Relaxed structures from a DFT study of CHC adsorbed on Si-terminated C54-TiSi2(111)

They can include metastable forms and reference structures, such as a clean host or a free molecule. Learned potentials proposed many of the starting structures, and made any amorphous part.

A slab (C2HSi48Ti24), relaxed in rev-vdW-DF2 with the first 30 atoms held:
75
Lattice="11.8869 0 0 -3.2621 11.4608 0 0 0 22.5" pbc="T T F"
Si 0.07 2.651 6
Si 6.014 2.651 6
Si 2.945 6.471 6
Si 8.889 6.471 6
Si -0.123 10.292 6
Si 5.82 10.292 6
Si 3.042 1.896 6.934
Si 8.986 1.896 6.934
Si -0.026 5.716 6.934
Si 5.917 5.716 6.934
Si 2.849 9.536 6.934
Si 8.792 9.536 6.934
Ti 5.072 0.384 7.256
Ti 11.016 0.384 7.256
Ti 2.004 4.204 7.256
Ti 7.947 4.204 7.256
Ti -1.065 8.024 7.256
Ti 4.879 8.024 7.256
Ti -0.968 3.448 8.19
Ti 4.975 3.448 8.19
Ti 1.907 7.269 8.19
Ti 7.85 7.269 8.19
Ti -1.162 11.089 8.19
Ti 4.782 11.089 8.19
Si 1.062 1.936 8.512
Si 7.005 1.936 8.512
Si 3.937 5.757 8.512
Si 9.88 5.757 8.512
Si 0.868 9.577 8.512
Si 6.812 9.577 8.512
Si 9.963 1.213 9.437
Si 3.79 8.845 9.445
Si 4.009 1.215 9.463
Si 0.935 5.015 9.46
Si 6.873 5.027 9.452
Si -2.138 8.853 9.464
Si 2.932 3.444 9.734
Si 8.864 3.467 9.725
Si -0.161 7.249 9.726
Si 5.787 7.271 9.71
Si 2.725 11.096 9.714
Si 8.669 11.096 9.754
Si -0.045 2.699 10.547
Si 2.803 6.515 10.542
Si 8.764 6.527 10.537
Si 5.689 10.28 10.545
Si -0.248 10.353 10.532
Si 5.927 2.74 10.67
Ti 8.006 1.173 11.087
Ti -1.07 5.019 11.105
Ti 4.833 5.016 11.052
Ti 1.751 8.799 11.092
Ti 2.019 1.197 11.151
Ti 7.754 8.846 11.176
Ti 5.035 0.422 11.94
Ti 10.744 0.424 11.901
Ti 1.922 4.218 11.916
Ti 7.801 4.236 11.909
Ti -1.195 8.095 11.899
Ti 4.751 8.061 11.895
Si 6.689 6.512 12.222
Si 3.579 10.229 12.178
Si 4.038 2.746 12.258
Si 9.789 2.837 12.254
Si 0.772 6.534 12.253
Si -2.342 10.425 12.293
Si 0.209 2.557 12.907
Si 3.124 6.39 12.9
Si 9.025 6.428 12.895
Si -0.001 10.287 12.889
C 7.145 0.487 13.013
Si 6.02 9.964 12.99
Si 6.473 2.299 13.132
C 8.595 0.337 13.243
H 9.02 0.967 14.042

A slab (C2HSi48Ti24), relaxed in rev-vdW-DF2 with the first 30 atoms held:
75
Lattice="11.8869 0 0 -3.2621 11.4608 0 0 0 22.5" pbc="T T F"
Si 0.07 2.651 6
Si 6.014 2.651 6
Si 2.945 6.471 6
Si 8.889 6.471 6
Si -0.123 10.292 6
Si 5.82 10.292 6
Si 3.042 1.896 6.934
Si 8.986 1.896 6.934
Si -0.026 5.716 6.934
Si 5.917 5.716 6.934
Si 2.849 9.536 6.934
Si 8.792 9.536 6.934
Ti 5.072 0.384 7.256
Ti 11.016 0.384 7.256
Ti 2.004 4.204 7.256
Ti 7.947 4.204 7.256
Ti -1.065 8.024 7.256
Ti 4.879 8.024 7.256
Ti -0.968 3.448 8.19
Ti 4.975 3.448 8.19
Ti 1.907 7.269 8.19
Ti 7.85 7.269 8.19
Ti -1.162 11.089 8.19
Ti 4.782 11.089 8.19
Si 1.062 1.936 8.512
Si 7.005 1.936 8.512
Si 3.937 5.757 8.512
Si 9.88 5.757 8.512
Si 0.868 9.577 8.512
Si 6.812 9.577 8.512
Si 4.001 1.222 9.46
Si 9.951 1.209 9.456
Si 0.924 5.031 9.451
Si 6.877 5.034 9.47
Si -2.146 8.834 9.463
Si 3.802 8.856 9.45
Si 8.874 3.435 9.71
Si 2.902 3.458 9.703
Si -0.14 7.271 9.727
Si 2.711 11.101 9.716
Si 8.678 11.085 9.732
Si 5.801 7.269 9.77
Si -0.054 2.696 10.537
Si 8.756 6.488 10.519
Si 5.712 10.33 10.535
Si 5.909 2.698 10.595
Si 2.839 6.543 10.557
Si -0.264 10.33 10.55
Ti 1.976 1.175 11.111
Ti 7.947 1.178 11.127
Ti -1.064 4.999 11.133
Ti 1.783 8.825 11.109
Ti 7.742 8.806 11.148
Ti 4.878 4.996 11.156
Ti 4.933 0.433 11.915
Ti 10.889 0.44 11.891
Ti 1.871 4.256 11.889
Ti 7.811 4.277 11.879
Ti -1.182 8.09 11.883
Ti 4.717 8.117 11.902
Si 3.853 2.726 12.149
Si 0.776 6.569 12.247
Si 3.629 10.368 12.2
Si 9.744 2.725 12.272
Si -2.309 10.381 12.262
Si 6.599 6.635 12.705
Si 0.189 2.616 12.896
C 5.98 4.862 12.94
Si 3.116 6.398 12.924
Si 9.013 6.49 12.862
Si 0.038 10.229 12.916
Si 5.95 10.277 12.902
Si 6.258 2.198 13.085
C 6.57 3.889 13.764
H 7.15 4.086 14.673

A slab (C2HSi48Ti24), relaxed in rev-vdW-DF2 with the first 30 atoms held:
75
Lattice="11.8869 0 0 -3.2621 11.4608 0 0 0 22.5" pbc="T T F"
Si 0.07 2.651 6
Si 6.014 2.651 6
Si 2.945 6.471 6
Si 8.889 6.471 6
Si -0.123 10.292 6
Si 5.82 10.292 6
Si 3.042 1.896 6.934
Si 8.986 1.896 6.934
Si -0.026 5.716 6.934
Si 5.917 5.716 6.934
Si 2.849 9.536 6.934
Si 8.792 9.536 6.934
Ti 5.072 0.384 7.256
Ti 11.016 0.384 7.256
Ti 2.004 4.204 7.256
Ti 7.947 4.204 7.256
Ti -1.065 8.024 7.256
Ti 4.879 8.024 7.256
Ti -0.968 3.448 8.19
Ti 4.975 3.448 8.19
Ti 1.907 7.269 8.19
Ti 7.85 7.269 8.19
Ti -1.162 11.089 8.19
Ti 4.782 11.089 8.19
Si 1.062 1.936 8.512
Si 7.005 1.936 8.512
Si 3.937 5.757 8.512
Si 9.88 5.757 8.512
Si 0.868 9.577 8.512
Si 6.812 9.577 8.512
Si 3.803 8.864 9.429
Si 3.988 1.224 9.455
Si 9.929 1.196 9.473
Si 0.923 5.018 9.463
Si 6.886 5.015 9.463
Si -2.135 8.846 9.452
Si 8.874 3.445 9.739
Si 5.802 7.233 9.656
Si -0.144 7.263 9.724
Si 2.712 11.097 9.708
Si 8.656 11.088 9.737
Si 2.923 3.468 9.755
Si -0.057 2.696 10.538
Si 5.894 2.695 10.543
Si 8.789 6.514 10.548
Si -0.261 10.352 10.541
Si 2.85 6.519 10.597
Si 5.668 10.328 10.629
Ti 1.991 1.191 11.135
Ti -1.069 4.997 11.147
Ti 1.77 8.808 11.055
Ti 7.744 8.797 11.096
Ti 7.923 1.168 11.153
Ti 4.879 5.005 11.151
Ti 4.824 8.097 11.762
Ti 4.934 0.442 11.881
Ti 10.868 0.414 11.933
Ti 1.906 4.317 11.947
Ti 7.826 4.253 11.902
Ti -1.209 8.085 11.883
Si 0.802 6.631 12.234
Si 6.74 6.555 12.212
Si -2.303 10.377 12.247
Si 3.818 2.745 12.278
Si 9.761 2.725 12.281
Si 3.54 10.309 12.349
Si 0.224 2.621 12.889
Si 6.152 2.597 12.903
Si 9.054 6.397 12.915
Si 0.054 10.207 12.892
Si 3.079 6.727 13.051
Si 6.136 10.14 13.09
C 4.526 9.283 13.589
C 4.268 7.938 13.955
H 4.922 7.437 14.681

A slab (C2HSi48Ti24), relaxed in rev-vdW-DF2 with the first 30 atoms held:
75
Lattice="11.8869 0 0 -3.2621 11.4608 0 0 0 22.5" pbc="T T F"
Si 0.07 2.651 6
Si 6.014 2.651 6
Si 2.945 6.471 6
Si 8.889 6.471 6
Si -0.123 10.292 6
Si 5.82 10.292 6
Si 3.042 1.896 6.934
Si 8.986 1.896 6.934
Si -0.026 5.716 6.934
Si 5.917 5.716 6.934
Si 2.849 9.536 6.934
Si 8.792 9.536 6.934
Ti 5.072 0.384 7.256
Ti 11.016 0.384 7.256
Ti 2.004 4.204 7.256
Ti 7.947 4.204 7.256
Ti -1.065 8.024 7.256
Ti 4.879 8.024 7.256
Ti -0.968 3.448 8.19
Ti 4.975 3.448 8.19
Ti 1.907 7.269 8.19
Ti 7.85 7.269 8.19
Ti -1.162 11.089 8.19
Ti 4.782 11.089 8.19
Si 1.062 1.936 8.512
Si 7.005 1.936 8.512
Si 3.937 5.757 8.512
Si 9.88 5.757 8.512
Si 0.868 9.577 8.512
Si 6.812 9.577 8.512
Si 9.928 1.217 9.434
Si 0.912 5.023 9.448
Si 3.829 8.847 9.44
Si 3.973 1.204 9.457
Si 6.878 5.019 9.459
Si -2.13 8.861 9.475
Si 2.923 3.46 9.732
Si 8.862 3.457 9.738
Si 5.806 7.258 9.732
Si 2.706 11.085 9.713
Si 8.676 11.11 9.723
Si -0.162 7.275 9.764
Si -0.076 2.697 10.537
Si 5.872 2.679 10.537
Si 2.827 6.46 10.536
Si 8.769 6.527 10.534
Si 5.761 10.373 10.51
Si -0.222 10.364 10.697
Ti 1.816 8.768 11.042
Ti 1.96 1.204 11.115
Ti 7.94 1.192 11.109
Ti -1.083 5.001 11.12
Ti 4.89 4.998 11.129
Ti 7.72 8.813 11.11
Ti 4.867 0.404 11.931
Ti 10.799 0.459 11.857
Ti 1.852 4.244 11.889
Ti 7.8 4.28 11.908
Ti 4.742 8.05 11.89
Ti -1.059 8.218 11.986
Si 3.655 10.422 12.107
Si -2.418 10.4 12.207
Si 3.789 2.737 12.279
Si 9.738 2.773 12.277
Si 0.747 6.515 12.284
Si 6.713 6.58 12.291
C 0.716 9.893 12.516
Si 0.183 2.587 12.894
Si 6.129 2.615 12.897
Si 3.098 6.38 12.893
Si 9.07 6.511 12.878
Si 5.926 10.202 12.909
C 2.073 9.875 12.999
Si -0.516 10.999 13.46
H 2.274 9.543 14.026

A slab (C2HSi48Ti24), relaxed in rev-vdW-DF2 with the first 30 atoms held:
75
Lattice="11.8869 0 0 -3.2621 11.4608 0 0 0 22.5" pbc="T T F"
Si 0.07 2.651 6
Si 6.014 2.651 6
Si 2.945 6.471 6
Si 8.889 6.471 6
Si -0.123 10.292 6
Si 5.82 10.292 6
Si 3.042 1.896 6.934
Si 8.986 1.896 6.934
Si -0.026 5.716 6.934
Si 5.917 5.716 6.934
Si 2.849 9.536 6.934
Si 8.792 9.536 6.934
Ti 5.072 0.384 7.256
Ti 11.016 0.384 7.256
Ti 2.004 4.204 7.256
Ti 7.947 4.204 7.256
Ti -1.065 8.024 7.256
Ti 4.879 8.024 7.256
Ti -0.968 3.448 8.19
Ti 4.975 3.448 8.19
Ti 1.907 7.269 8.19
Ti 7.85 7.269 8.19
Ti -1.162 11.089 8.19
Ti 4.782 11.089 8.19
Si 1.062 1.936 8.512
Si 7.005 1.936 8.512
Si 3.937 5.757 8.512
Si 9.88 5.757 8.512
Si 0.868 9.577 8.512
Si 6.812 9.577 8.512
Si 3.999 1.216 9.448
Si 6.875 5.036 9.449
Si 9.941 1.201 9.479
Si 0.924 5.023 9.455
Si -2.138 8.847 9.455
Si 3.801 8.848 9.461
Si 8.88 3.443 9.745
Si 2.923 3.45 9.724
Si -0.166 7.256 9.717
Si 5.8 7.274 9.709
Si 8.678 11.094 9.737
Si 2.729 11.106 9.768
Si -0.052 2.689 10.537
Si 2.816 6.518 10.534
Si 8.768 6.519 10.535
Si 5.702 10.331 10.493
Si -0.228 10.368 10.544
Si 5.915 2.748 10.643
Ti 1.995 1.202 11.122
Ti -1.074 4.995 11.127
Ti 4.848 5.041 11.068
Ti 1.768 8.794 11.07
Ti 7.745 8.828 11.123
Ti 7.898 1.14 11.277
Ti 4.945 0.445 11.949
Ti 10.886 0.459 11.899
Ti 1.895 4.244 11.898
Ti 7.822 4.301 11.858
Ti -1.186 8.083 11.895
Ti 4.769 8.056 11.878
Si 3.95 2.795 12.229
Si 0.771 6.55 12.237
Si 6.704 6.553 12.234
Si -2.307 10.4 12.25
Si 9.713 2.743 12.326
Si 3.462 10.079 12.573
Si 5.964 10.219 12.802
Si 0.184 2.636 12.891
Si 3.117 6.4 12.891
Si 9.042 6.433 12.895
Si 0.026 10.214 12.901
Si 6.378 2.664 13.132
C 6.705 0.873 13.261
C 2.94 11.222 13.9
H 2.497 11.154 14.897
